Relaxed structures from a DFT study of SiCl adsorbed on Si-terminated tetragonal MoSi2(112) precovered with 4.8 Si per nm²

They can include metastable forms and reference structures, such as a clean host or a free molecule. Learned potentials proposed many of the starting structures, and made any amorphous part.

A slab (ClMo24Si67), relaxed in rev-vdW-DF2 with the first 48 atoms held:
92
Lattice="12.8556 0 0 -3.222 9.6417 0 0 0 25" pbc="T T F"
Si 3.178 3.18 6
Si 9.606 3.18 6
Si -0.039 6.394 6
Si 6.389 6.394 6
Si 3.172 9.608 6
Si 9.6 9.608 6
Si 5.609 2.397 6.673
Si 12.036 2.397 6.673
Si 2.392 5.611 6.673
Si 8.82 5.611 6.673
Si -0.825 8.825 6.673
Si 5.603 8.825 6.673
Mo 1.581 1.583 7.321
Mo 8.009 1.583 7.321
Mo 4.793 4.797 7.321
Mo 11.22 4.797 7.321
Mo 1.576 8.011 7.321
Mo 8.004 8.011 7.321
Si 3.982 0.769 7.968
Si 10.41 0.769 7.968
Si 0.765 3.983 7.968
Si 7.193 3.983 7.968
Si 3.977 7.197 7.968
Si 10.404 7.197 7.968
Si 3.196 3.199 8.641
Si 9.624 3.199 8.641
Si -0.02 6.413 8.641
Si 6.407 6.413 8.641
Si 3.191 9.627 8.641
Si 9.619 9.627 8.641
Mo 5.597 2.385 9.289
Mo 12.024 2.385 9.289
Mo 2.38 5.599 9.289
Mo 8.808 5.599 9.289
Mo -0.836 8.813 9.289
Mo 5.591 8.813 9.289
Si 1.57 1.571 9.937
Si 7.997 1.571 9.937
Si 4.781 4.785 9.937
Si 11.209 4.785 9.937
Si 1.564 7.999 9.937
Si 7.992 7.999 9.937
Si 4 0.787 10.609
Si 10.428 0.787 10.609
Si 0.784 4.001 10.609
Si 7.212 4.001 10.609
Si 3.995 7.215 10.609
Si 10.423 7.215 10.609
Mo 3.207 3.18 11.281
Mo 9.609 3.182 11.277
Mo -0.026 6.411 11.332
Mo 6.409 6.393 11.316
Mo 3.169 9.624 11.283
Mo 9.6 9.631 11.26
Si 2.388 5.569 11.933
Si -0.85 8.835 11.883
Si 5.584 8.816 11.905
Si 5.609 2.378 11.984
Si 12.041 2.372 11.951
Si 8.809 5.605 11.951
Si 8.008 1.546 12.489
Si 1.573 1.569 12.531
Si 11.245 4.81 12.541
Si 4.839 4.79 12.565
Si 1.581 8.019 12.625
Si 8.016 8.023 12.64
Mo 10.404 7.288 13.143
Mo 3.98 0.794 13.201
Mo 10.411 0.814 13.193
Mo 0.828 3.974 13.193
Mo 4.004 7.215 13.184
Mo 7.322 3.981 13.292
Si 9.707 3.234 13.76
Si 3.222 3.263 13.82
Si 9.576 9.609 13.835
Si 6.442 6.314 13.918
Si 3.183 9.558 13.882
Si -0.143 6.316 13.993
Si -0.665 8.655 14.413
Si 2.138 5.927 14.498
Si 5.976 8.563 14.454
Si 9.077 5.666 14.611
Si 7.794 1.749 14.879
Si 1.068 1.97 14.927
Si 11.29 4.545 15.149
Si 4.266 5.215 15.072
Si 11.534 2.052 15.173
Si 5.001 1.691 15.263
Si 6.113 3.741 15.526
Si 2.904 0.74 15.955
Si 9.636 0.663 15.983
Cl 6.988 4.115 17.395

A slab (ClMo24Si67), relaxed in rev-vdW-DF2 with the first 48 atoms held:
92
Lattice="12.8556 0 0 -3.222 9.6417 0 0 0 25" pbc="T T F"
Si 3.178 3.18 6
Si 9.606 3.18 6
Si -0.039 6.394 6
Si 6.389 6.394 6
Si 3.172 9.608 6
Si 9.6 9.608 6
Si 5.609 2.397 6.673
Si 12.036 2.397 6.673
Si 2.392 5.611 6.673
Si 8.82 5.611 6.673
Si -0.825 8.825 6.673
Si 5.603 8.825 6.673
Mo 1.581 1.583 7.321
Mo 8.009 1.583 7.321
Mo 4.793 4.797 7.321
Mo 11.22 4.797 7.321
Mo 1.576 8.011 7.321
Mo 8.004 8.011 7.321
Si 3.982 0.769 7.968
Si 10.41 0.769 7.968
Si 0.765 3.983 7.968
Si 7.193 3.983 7.968
Si 3.977 7.197 7.968
Si 10.404 7.197 7.968
Si 3.196 3.199 8.641
Si 9.624 3.199 8.641
Si -0.02 6.413 8.641
Si 6.407 6.413 8.641
Si 3.191 9.627 8.641
Si 9.619 9.627 8.641
Mo 5.597 2.385 9.289
Mo 12.024 2.385 9.289
Mo 2.38 5.599 9.289
Mo 8.808 5.599 9.289
Mo -0.836 8.813 9.289
Mo 5.591 8.813 9.289
Si 1.57 1.571 9.937
Si 7.997 1.571 9.937
Si 4.781 4.785 9.937
Si 11.209 4.785 9.937
Si 1.564 7.999 9.937
Si 7.992 7.999 9.937
Si 4 0.787 10.609
Si 10.428 0.787 10.609
Si 0.784 4.001 10.609
Si 7.212 4.001 10.609
Si 3.995 7.215 10.609
Si 10.423 7.215 10.609
Mo 3.202 3.186 11.264
Mo 9.601 3.184 11.273
Mo -0.03 6.404 11.337
Mo 6.4 6.4 11.305
Mo 3.174 9.615 11.27
Mo 9.611 9.627 11.255
Si 12.039 2.375 11.945
Si 2.393 5.577 11.93
Si 8.802 5.599 11.928
Si -0.835 8.835 11.89
Si 5.586 8.832 11.897
Si 5.607 2.374 11.964
Si 1.579 1.558 12.533
Si 7.992 1.532 12.57
Si 4.797 4.82 12.576
Si 11.233 4.792 12.558
Si 8.021 8.028 12.636
Si 1.585 8.002 12.656
Mo 10.409 7.283 13.148
Mo 3.993 0.777 13.197
Mo 10.437 0.814 13.16
Mo 0.845 3.976 13.202
Mo 4.022 7.25 13.212
Mo 7.279 4.004 13.314
Si 3.213 3.187 13.791
Si 9.643 3.17 13.769
Si 3.163 9.57 13.849
Si 9.585 9.61 13.835
Si 6.469 6.359 13.871
Si -0.108 6.339 13.971
Si 5.986 8.592 14.423
Si -0.667 8.67 14.43
Si 9.131 5.595 14.546
Si 2.153 5.829 14.472
Si 1.041 1.967 14.942
Si 7.529 1.846 14.997
Si 5.191 4.086 14.982
Si 11.292 4.497 15.144
Si 11.477 2.024 15.196
Si 5.085 1.757 15.368
Si 4.138 6.101 15.543
Si 9.507 0.741 15.892
Si 2.942 0.784 15.922
Cl 4.394 7.021 17.394

A slab (ClMo24Si67), relaxed in rev-vdW-DF2 with the first 48 atoms held:
92
Lattice="12.8556 0 0 -3.222 9.6417 0 0 0 25" pbc="T T F"
Si 3.178 3.18 6
Si 9.606 3.18 6
Si -0.039 6.394 6
Si 6.389 6.394 6
Si 3.172 9.608 6
Si 9.6 9.608 6
Si 5.609 2.397 6.673
Si 12.036 2.397 6.673
Si 2.392 5.611 6.673
Si 8.82 5.611 6.673
Si -0.825 8.825 6.673
Si 5.603 8.825 6.673
Mo 1.581 1.583 7.321
Mo 8.009 1.583 7.321
Mo 4.793 4.797 7.321
Mo 11.22 4.797 7.321
Mo 1.576 8.011 7.321
Mo 8.004 8.011 7.321
Si 3.982 0.769 7.968
Si 10.41 0.769 7.968
Si 0.765 3.983 7.968
Si 7.193 3.983 7.968
Si 3.977 7.197 7.968
Si 10.404 7.197 7.968
Si 3.196 3.199 8.641
Si 9.624 3.199 8.641
Si -0.02 6.413 8.641
Si 6.407 6.413 8.641
Si 3.191 9.627 8.641
Si 9.619 9.627 8.641
Mo 5.597 2.385 9.289
Mo 12.024 2.385 9.289
Mo 2.38 5.599 9.289
Mo 8.808 5.599 9.289
Mo -0.836 8.813 9.289
Mo 5.591 8.813 9.289
Si 1.57 1.571 9.937
Si 7.997 1.571 9.937
Si 4.781 4.785 9.937
Si 11.209 4.785 9.937
Si 1.564 7.999 9.937
Si 7.992 7.999 9.937
Si 4 0.787 10.609
Si 10.428 0.787 10.609
Si 0.784 4.001 10.609
Si 7.212 4.001 10.609
Si 3.995 7.215 10.609
Si 10.423 7.215 10.609
Mo 3.171 3.192 11.272
Mo 9.631 3.17 11.258
Mo -0.029 6.4 11.305
Mo 6.398 6.402 11.326
Mo 3.182 9.618 11.267
Mo 9.599 9.619 11.27
Si 8.826 5.58 11.89
Si 5.583 8.826 11.906
Si 5.603 2.372 11.967
Si 12.049 2.367 11.96
Si 2.379 5.605 11.981
Si -0.861 8.819 11.995
Si 8.024 1.565 12.539
Si 4.82 4.81 12.547
Si 11.245 4.787 12.545
Si 1.558 1.54 12.554
Si 1.589 8.015 12.55
Si 8.01 8.015 12.633
Mo 4.017 0.821 13.184
Mo 10.433 0.794 13.171
Mo 7.301 3.984 13.238
Mo 10.384 7.178 13.159
Mo 4 7.279 13.202
Mo 0.847 4.047 13.284
Si 3.207 3.157 13.749
Si 6.369 0.008 13.836
Si 9.686 3.197 13.769
Si -0.09 6.455 13.862
Si 9.625 9.51 13.888
Si 6.379 6.306 13.971
Si 8.836 5.685 14.416
Si 5.94 8.596 14.433
Si 2.558 5.484 14.713
Si 1.071 1.928 14.931
Si 0.569 8.539 14.923
Si 7.456 1.93 14.957
Si -1.426 4.527 15.029
Si 4.798 4.631 15.09
Si 11.472 1.921 15.187
Si 5.045 2.177 15.254
Si 2.699 7.671 15.47
Si 9.423 0.772 15.894
Si 3.085 0.929 15.871
Cl 3.672 7.99 17.296
